Relaxed surfaces of Fe5Ni (Cmmm)

Miller indices refer to the conventional cell with roughly a = 2.9 Å, b = 12.0 Å, c = 4.0 Å. A slab's termination, or an adsorbate's site, needn't be the most stable one. Unless it was free, the lattice is the bulk crystal's, which may come from another functional.

A (010) slab (10 Fe and 2 Ni atoms, net moment 28.3 μB), relaxed in RPBE with the first 6 atoms held:
12
Lattice="2.9152 0 0 0 4.0712 0 0 0 24.2932" pbc="T T F"
Fe 1.458 2.036 5.849
Fe 0 0 5.865
Fe 0 2.036 7.833
Fe 1.458 0 7.869
Fe 0 0 9.883
Ni 1.458 2.036 9.883
Fe 1.458 0 11.914
Fe 0 2.036 11.905
Fe 0 0 13.961
Fe 1.458 2.036 13.955
Ni 0 2.036 15.885
Fe 1.458 0 16.019

A (010) slab with OH added as an adsorbate (40 Fe, 1 H, 8 Ni and 1 O atoms, net moment 113.2 μB), relaxed in RPBE with the first 24 atoms held:
50
Lattice="5.8304 4.0712 0 -5.8304 4.0712 0 0 0 24.2932" pbc="T T F"
Fe -4.373 4.071 5.772
Fe -1.458 4.071 5.772
Fe 1.458 4.071 5.772
Fe 4.373 4.071 5.772
Ni -2.915 2.036 5.902
Ni 0 2.036 5.902
Ni 2.915 2.036 5.902
Ni 0 6.107 5.902
Fe 0 0 7.831
Fe -1.458 2.036 7.832
Fe 1.458 2.036 7.832
Fe -2.915 4.071 7.831
Fe 0 4.071 7.831
Fe 2.915 4.071 7.831
Fe -1.458 6.107 7.832
Fe 1.458 6.107 7.832
Fe -2.915 2.036 9.877
Fe 0 2.036 9.877
Fe 2.915 2.036 9.877
Fe -4.373 4.071 9.883
Fe -1.458 4.071 9.883
Fe 1.458 4.071 9.883
Fe 4.373 4.071 9.883
Fe 0 6.107 9.877
Fe 0 0.01 11.908
Ni -1.465 2.041 11.908
Ni 1.465 2.041 11.908
Fe -2.917 4.076 11.905
Fe 0 4.07 11.903
Fe 2.917 4.076 11.905
Ni -1.449 6.112 11.91
Ni 1.449 6.112 11.91
Fe -4.38 4.085 13.924
Fe -1.455 4.083 13.915
Fe 1.455 4.083 13.915
Fe 4.38 4.085 13.924
Fe -2.926 2.047 13.958
Fe 0 2.039 13.958
Fe 2.926 2.047 13.958
Fe 0 6.12 13.969
Fe -1.468 2.057 15.939
Fe 1.468 2.057 15.939
Fe -2.907 4.101 15.895
Fe 0 4.052 15.916
Fe 2.907 4.101 15.895
Fe 0 0.059 15.973
Fe -1.516 6.128 16.004
Fe 1.516 6.128 16.004
O 0 6.544 17.315
H 0 6.605 18.284

A (010) slab with OH added as an adsorbate (40 Fe, 1 H, 8 Ni and 1 O atoms, net moment 113.2 μB), relaxed in RPBE with the first 24 atoms held:
50
Lattice="5.8304 4.0712 0 -5.8304 4.0712 0 0 0 24.2932" pbc="T T F"
Fe -1.458 2.036 5.849
Fe 1.458 2.036 5.849
Fe -1.458 6.107 5.849
Fe 1.458 6.107 5.849
Fe 0 0 5.865
Fe -2.915 4.071 5.865
Fe 0 4.071 5.865
Fe 2.915 4.071 5.865
Fe -2.915 2.036 7.833
Fe 0 2.036 7.833
Fe 2.915 2.036 7.833
Fe 0 6.107 7.833
Fe -4.373 4.071 7.869
Fe -1.458 4.071 7.869
Fe 1.458 4.071 7.869
Fe 4.373 4.071 7.869
Fe 0 0 9.883
Ni -1.458 2.036 9.883
Ni 1.458 2.036 9.883
Fe -2.915 4.071 9.883
Fe 0 4.071 9.883
Fe 2.915 4.071 9.883
Ni -1.458 6.107 9.883
Ni 1.458 6.107 9.883
Fe 0 2.036 11.899
Fe -4.373 4.07 11.916
Fe -1.46 4.071 11.918
Fe 1.46 4.071 11.918
Fe 4.373 4.07 11.916
Fe -2.911 6.107 11.902
Fe 0 6.107 11.907
Fe 2.911 6.107 11.902
Fe -1.457 2.032 13.931
Fe 1.457 2.032 13.931
Fe -2.925 4.069 13.96
Fe 0 4.081 13.961
Fe 2.925 4.069 13.96
Fe -1.451 6.109 13.958
Fe 1.451 6.109 13.958
Fe 0 8.141 13.976
Ni 0 2.092 15.84
Ni -2.877 2.012 15.864
Ni 2.877 2.012 15.864
Ni 0 6.01 15.936
Fe -1.485 4.055 15.997
Fe 1.485 4.055 15.997
Fe -4.321 4.059 16.084
Fe 4.321 4.059 16.084
O 0 7.505 17.348
H 0 7.321 18.301

A (010) slab (40 Fe and 8 Ni atoms, net moment 113.3 μB), relaxed in RPBE with the first 24 atoms held:
48
Lattice="5.8304 4.0712 0 -5.8304 4.0712 0 0 0 24.2932" pbc="T T F"
Fe -4.373 4.071 5.772
Fe -1.458 4.071 5.772
Fe 1.458 4.071 5.772
Fe 4.373 4.071 5.772
Ni -2.915 2.036 5.902
Ni 0 2.036 5.902
Ni 2.915 2.036 5.902
Ni 0 6.107 5.902
Fe 0 0 7.831
Fe -1.458 2.036 7.832
Fe 1.458 2.036 7.832
Fe -2.915 4.071 7.831
Fe 0 4.071 7.831
Fe 2.915 4.071 7.831
Fe -1.458 6.107 7.832
Fe 1.458 6.107 7.832
Fe -2.915 2.036 9.877
Fe 0 2.036 9.877
Fe 2.915 2.036 9.877
Fe -4.373 4.071 9.883
Fe -1.458 4.071 9.883
Fe 1.458 4.071 9.883
Fe 4.373 4.071 9.883
Fe 0 6.107 9.877
Fe 0 0.012 11.904
Ni -1.461 2.048 11.907
Ni 1.461 2.048 11.907
Fe -2.916 4.083 11.904
Fe 0 4.083 11.904
Fe 2.916 4.083 11.904
Ni -1.46 6.119 11.907
Ni 1.46 6.119 11.907
Fe -4.373 4.095 13.921
Fe -1.458 4.093 13.92
Fe 1.458 4.093 13.92
Fe 4.373 4.095 13.921
Fe -2.916 2.058 13.959
Fe 0 2.058 13.957
Fe 2.916 2.058 13.959
Fe 0 6.129 13.956
Fe 0 0.026 15.925
Fe -1.458 2.061 15.941
Fe 1.458 2.061 15.941
Fe -2.915 4.097 15.923
Fe 0 4.097 15.924
Fe 2.915 4.097 15.923
Fe -1.457 6.133 15.943
Fe 1.457 6.133 15.943

A (010) slab with O2H added as an adsorbate (40 Fe, 1 H, 8 Ni and 2 O atoms, net moment 113.2 μB), relaxed in RPBE with the first 24 atoms held:
51
Lattice="5.8304 4.0712 0 -5.8304 4.0712 0 0 0 24.2932" pbc="T T F"
Fe -1.458 2.036 5.849
Fe 1.458 2.036 5.849
Fe -1.458 6.107 5.849
Fe 1.458 6.107 5.849
Fe 0 0 5.865
Fe -2.915 4.071 5.865
Fe 0 4.071 5.865
Fe 2.915 4.071 5.865
Fe -2.915 2.036 7.833
Fe 0 2.036 7.833
Fe 2.915 2.036 7.833
Fe 0 6.107 7.833
Fe -4.373 4.071 7.869
Fe -1.458 4.071 7.869
Fe 1.458 4.071 7.869
Fe 4.373 4.071 7.869
Fe 0 0 9.883
Ni -1.458 2.036 9.883
Ni 1.458 2.036 9.883
Fe -2.915 4.071 9.883
Fe 0 4.071 9.883
Fe 2.915 4.071 9.883
Ni -1.458 6.107 9.883
Ni 1.458 6.107 9.883
Fe 0.008 2.035 11.908
Fe -4.372 4.069 11.919
Fe -1.461 4.068 11.913
Fe 1.459 4.072 11.909
Fe 4.378 4.071 11.915
Fe -2.915 6.105 11.906
Fe -0.007 6.104 11.909
Fe 2.915 6.105 11.903
Fe -1.458 2.034 13.934
Fe 0.002 4.069 13.943
Fe 1.458 6.118 13.945
Fe 1.477 2.02 13.975
Fe -5.823 4.066 13.957
Fe -2.93 4.074 13.985
Fe 2.912 4.061 13.958
Fe -1.476 6.103 13.965
Ni -2.895 2.042 15.863
Ni -0.03 2.038 15.857
Ni 0.016 6.123 15.864
Ni 2.941 2.069 15.974
Fe -1.397 4.062 15.971
Fe 1.445 4.106 15.957
Fe 4.378 4.09 15.97
Fe -4.4 4.055 16.16
O -4.17 4.484 17.964
O -3.11 5.598 18.029
H 2.211 2.2 18.524

A (010) slab with F added as an adsorbate (1 F, 40 Fe and 8 Ni atoms, net moment 118.9 μB), relaxed in r2SCAN with the first 24 atoms held:
49
Lattice="5.7454 4.013 0 -5.7454 4.013 0 0 0 24.228" pbc="T T F"
Fe 0 0 5.762
Fe -2.873 4.013 5.762
Fe 0 4.013 5.762
Fe 2.873 4.013 5.762
Ni -1.436 2.006 5.914
Ni 1.436 2.006 5.914
Ni -1.436 6.019 5.914
Ni 1.436 6.019 5.914
Fe -2.873 2.006 7.817
Fe 0 2.006 7.817
Fe 2.873 2.006 7.817
Fe -4.309 4.013 7.828
Fe -1.436 4.013 7.828
Fe 1.436 4.013 7.828
Fe 4.309 4.013 7.828
Fe 0 6.019 7.817
Fe 0 0 9.853
Fe -1.436 2.006 9.859
Fe 1.436 2.006 9.859
Fe -2.873 4.013 9.853
Fe 0 4.013 9.853
Fe 2.873 4.013 9.853
Fe -1.436 6.019 9.859
Fe 1.436 6.019 9.859
Ni -2.866 2.003 11.875
Ni -0.006 2.003 11.875
Ni 2.866 2.003 11.875
Fe -4.312 4.01 11.862
Fe -1.436 4.014 11.86
Fe 1.439 4.01 11.862
Fe 4.309 4.007 11.865
Ni 0.007 6.016 11.875
Fe -1.436 1.998 13.913
Fe 1.419 1.999 13.898
Fe -2.87 4.006 13.86
Fe -0.002 4.006 13.86
Fe 2.88 4.006 13.869
Fe -1.436 6.021 13.896
Fe 1.453 6.012 13.898
Fe -0.008 8.019 13.869
Fe -4.31 3.986 15.822
Fe -1.436 4.04 15.826
Fe 1.437 3.986 15.822
Fe 4.309 3.952 15.911
Fe -2.885 6.001 15.885
Fe 0.013 6.001 15.885
Fe 0.042 1.992 15.97
Fe 2.831 6.005 15.97
F -1.436 1.551 17.308

A (010) slab with F added as an adsorbate (1 F, 40 Fe and 8 Ni atoms, net moment 118.9 μB), relaxed in r2SCAN with the first 24 atoms held:
49
Lattice="5.7454 4.013 0 -5.7454 4.013 0 0 0 24.228" pbc="T T F"
Fe 0 0 5.762
Fe -2.873 4.013 5.762
Fe 0 4.013 5.762
Fe 2.873 4.013 5.762
Ni -1.436 2.006 5.914
Ni 1.436 2.006 5.914
Ni -1.436 6.019 5.914
Ni 1.436 6.019 5.914
Fe -2.873 2.006 7.817
Fe 0 2.006 7.817
Fe 2.873 2.006 7.817
Fe -4.309 4.013 7.828
Fe -1.436 4.013 7.828
Fe 1.436 4.013 7.828
Fe 4.309 4.013 7.828
Fe 0 6.019 7.817
Fe 0 0 9.853
Fe -1.436 2.006 9.859
Fe 1.436 2.006 9.859
Fe -2.873 4.013 9.853
Fe 0 4.013 9.853
Fe 2.873 4.013 9.853
Fe -1.436 6.019 9.859
Fe 1.436 6.019 9.859
Ni -2.869 2.013 11.87
Ni 0 2.014 11.872
Ni 2.87 2.013 11.87
Fe -4.313 4.019 11.868
Fe -1.439 4.02 11.862
Fe 1.44 4.02 11.862
Fe 4.314 4.018 11.868
Ni 0 6.02 11.872
Fe 0.001 0.016 13.891
Fe -1.426 2.022 13.893
Fe 1.427 2.022 13.893
Fe -2.881 4.03 13.87
Fe 0 4.02 13.871
Fe 2.881 4.03 13.87
Fe -1.435 6.036 13.887
Fe 1.435 6.035 13.887
Fe -1.449 4.051 15.848
Fe 1.45 4.052 15.847
Fe -2.868 2.052 15.852
Fe 2.869 2.052 15.852
Fe -4.263 4.036 15.92
Fe 4.263 4.037 15.92
Fe 0.001 6.011 15.868
Fe 0.001 2.095 15.967
F -0.002 0.44 17.275

A (010) slab (40 Fe and 8 Ni atoms, net moment 118.4 μB), relaxed in r2SCAN with the first 24 atoms held:
48
Lattice="5.7454 4.013 0 -5.7454 4.013 0 0 0 24.228" pbc="T T F"
Fe 0 0 5.762
Fe -2.873 4.013 5.762
Fe 0 4.013 5.762
Fe 2.873 4.013 5.762
Ni -1.436 2.006 5.914
Ni 1.436 2.006 5.914
Ni -1.436 6.019 5.914
Ni 1.436 6.019 5.914
Fe -2.873 2.006 7.817
Fe 0 2.006 7.817
Fe 2.873 2.006 7.817
Fe -4.309 4.013 7.828
Fe -1.436 4.013 7.828
Fe 1.436 4.013 7.828
Fe 4.309 4.013 7.828
Fe 0 6.019 7.817
Fe 0 0 9.853
Fe -1.436 2.006 9.859
Fe 1.436 2.006 9.859
Fe -2.873 4.013 9.853
Fe 0 4.013 9.853
Fe 2.873 4.013 9.853
Fe -1.436 6.019 9.859
Fe 1.436 6.019 9.859
Ni -0.001 2.003 11.873
Fe -4.309 4.01 11.862
Fe -1.436 4.01 11.862
Fe 1.437 4.01 11.862
Fe 4.309 4.009 11.863
Ni -2.873 6.016 11.874
Ni 0 6.016 11.874
Ni 2.874 6.016 11.873
Fe -1.436 2.001 13.899
Fe 1.435 2.001 13.898
Fe -2.873 4.008 13.865
Fe 0.001 4.008 13.865
Fe 2.873 4.008 13.867
Fe -1.436 6.014 13.9
Fe 1.438 6.014 13.898
Fe 0 8.021 13.867
Fe -1.436 4.008 15.849
Fe 0 2 15.903
Fe -4.309 4.007 15.852
Fe 1.437 4.007 15.852
Fe 4.309 4.006 15.856
Fe -2.876 6.014 15.901
Fe 0.003 6.014 15.901
Fe 2.873 6.013 15.903

A (110) slab (40 Fe and 8 Ni atoms, net moment 121.1 μB), relaxed in r2SCAN:
48
Lattice="7.3999 0 0 3.0474 6.7433 0 0 0 25.3199" pbc="T T F"
Fe 0.039 0.025 7.258
Fe 8.014 2.75 7.617
Fe 5.807 6.171 7.617
Fe 3.502 2.261 8.015
Fe 8.496 5.484 8.034
Ni 6.063 1.495 8.524
Ni 3.859 4.909 8.524
Fe 1.414 0.913 8.934
Fe 6.566 4.238 8.898
Fe 4.107 0.283 9.382
Fe 1.949 3.626 9.382
Fe 4.668 3.013 9.891
Fe 9.876 6.375 9.871
Fe 7.39 2.393 10.329
Fe 5.224 5.749 10.329
Fe 2.747 1.773 10.815
Fe 7.953 5.133 10.787
Ni 5.471 1.141 11.288
Ni 3.292 4.516 11.288
Fe 0.812 0.524 11.722
Fe 6.04 3.899 11.732
Fe 8.774 3.273 12.197
Fe 6.595 6.647 12.197
Fe 9.326 6.019 12.65
Fe 4.115 2.656 12.67
Fe 6.845 2.028 13.123
Fe 4.667 5.403 13.123
Fe 2.181 1.408 13.598
Fe 7.401 4.777 13.588
Ni 4.922 0.791 14.032
Ni 2.748 4.16 14.032
Fe 0.247 0.159 14.505
Fe 5.488 3.542 14.533
Fe 8.216 2.926 14.991
Fe 6.05 6.282 14.991
Fe 3.564 2.301 15.449
Fe 8.773 5.662 15.429
Fe 6.287 1.649 15.938
Fe 4.092 5.049 15.938
Fe 1.579 1.019 16.386
Fe 6.875 4.437 16.422
Ni 4.331 0.437 16.796
Ni 2.182 3.766 16.796
Fe 4.945 3.192 17.285
Fe 9.938 6.415 17.305
Fe 7.634 2.505 17.703
Fe 5.426 5.925 17.703
Fe 2.954 1.907 18.062

A (151) slab (70 Fe and 14 Ni atoms, net moment 209.4 μB), relaxed in r2SCAN:
84
Lattice="4.9352 0 0 -1.5098 16.8159 0 0 0 25.9038" pbc="T T F"
Fe 3.281 16.768 7.172
Ni 2.333 0.002 7.292
Fe 3.244 2.196 7.649
Fe 0.738 2.257 7.673
Fe -0.107 10.69 7.695
Fe 2.366 10.665 7.698
Fe 1.625 4.501 8.212
Fe 4.07 4.515 8.183
Fe 0.861 12.892 8.217
Fe 3.323 12.912 8.182
Fe 2.469 6.795 8.687
Ni -0.719 15.142 8.747
Fe 1.766 15.144 8.699
Ni -0.01 6.717 8.859
Fe 0.903 8.967 9.215
Fe 1.569 0.62 9.339
Fe 4.056 0.619 9.342
Fe 3.378 9.025 9.28
Fe -0.047 2.908 9.88
Fe 2.425 2.897 9.871
Fe -0.778 11.3 9.876
Fe 1.688 11.275 9.874
Fe 0.808 5.161 10.422
Ni 3.261 5.165 10.416
Fe 0.078 13.559 10.426
Ni 2.541 13.552 10.426
Fe 1.672 7.428 10.978
Fe 4.126 7.422 10.98
Fe 0.905 15.821 10.997
Fe 3.372 15.811 10.985
Fe 0.054 9.673 11.538
Fe 0.759 1.282 11.576
Fe 3.229 1.282 11.569
Fe 2.518 9.676 11.55
Fe 4.067 3.549 12.121
Ni 1.601 3.55 12.115
Ni 0.885 11.94 12.104
Fe 3.35 11.938 12.12
Fe -0.011 5.806 12.675
Fe 2.457 5.803 12.666
Fe -0.751 14.206 12.673
Fe 1.716 14.204 12.669
Fe 0.847 8.061 13.229
Fe 3.314 8.064 13.238
Fe 0.077 16.477 13.231
Fe 2.545 16.479 13.234
Ni -0.049 1.928 13.8
Fe 2.421 1.929 13.784
Ni -0.765 10.317 13.789
Fe 1.704 10.318 13.783
Fe 0.077 12.585 14.328
Fe 2.543 12.585 14.335
Fe 0.782 4.195 14.366
Fe 3.254 4.191 14.353
Fe 1.645 6.445 14.924
Fe 4.099 6.439 14.926
Fe 0.889 14.872 14.918
Fe 3.356 14.862 14.907
Fe 0.758 0.308 15.478
Ni 3.23 0.316 15.478
Fe 0.028 8.706 15.482
Ni 2.511 8.702 15.488
Fe 1.614 2.567 16.027
Fe 4.083 2.592 16.03
Fe 0.883 10.96 16.024
Fe 3.347 10.97 16.033
Fe 2.393 4.842 16.624
Fe -0.733 13.247 16.565
Fe 1.715 13.248 16.562
Fe -0.067 4.9 16.688
Ni 0.846 7.15 17.045
Fe 3.302 7.073 17.217
Ni 0.045 15.541 17.157
Fe 2.495 15.539 17.205
Fe -0.025 0.975 17.687
Fe 2.448 0.956 17.721
Fe -0.789 9.367 17.692
Fe 1.701 9.352 17.72
Fe 0.943 3.177 18.209
Fe 3.405 3.203 18.206
Fe 0.098 11.61 18.231
Fe 2.527 11.672 18.255
Ni 3.439 13.865 18.612
Fe 0.981 13.915 18.731
